Relaxed structures: P63mc CdSe(10-10) on P-3m1 Ge2Sb2Te5(0001)

1 cell of CdSe(10-10) on 2 of Ge2Sb2Te5(0001), with [1-210] along [11-20]; the film is strained by +4.3% and −2.0% in the plane and −0.8% along its normal. The learned potential PET-MAD placed the film on the substrate, for up to three pairs of terminations. DFT then relaxed up to 6 Å on each side of the interface, with the rest of the substrate held and the rest of the film rigid, and the same atoms of each slab alone.

The strained slab of P63mc CdSe(10-10) alone (12 Cd and 12 Se atoms), relaxed in r2SCAN+rVV10:
24
Lattice="4.2433 0 0 0 7.3495 0 0 0 33.6" pbc="T T F"
Se 0.002 5.983 6.724
Cd 0.008 1.027 7.55
Se 2.127 2.45 8.146
Cd 2.126 5.223 8.061
Cd 2.128 1.512 10.649
Se 2.126 6.179 10.579
Cd 0.005 5.226 11.844
Se 0.005 2.536 11.851
Cd 0.005 1.551 14.317
Se 0.006 6.212 14.31
Se 2.127 2.536 15.568
Cd 2.127 5.226 15.561
Cd 2.126 1.551 18.034
Se 2.128 6.212 18.027
Se 0.005 2.536 19.285
Cd 0.005 5.226 19.278
Se 0.006 6.212 21.744
Cd 0.005 1.551 21.751
Cd 2.128 5.187 22.945
Se 2.126 2.507 23.017
Cd 2.13 1.545 25.533
Se 2.126 6.12 25.453
Cd 0.004 4.693 26.048
Se 0.008 2.3 26.876
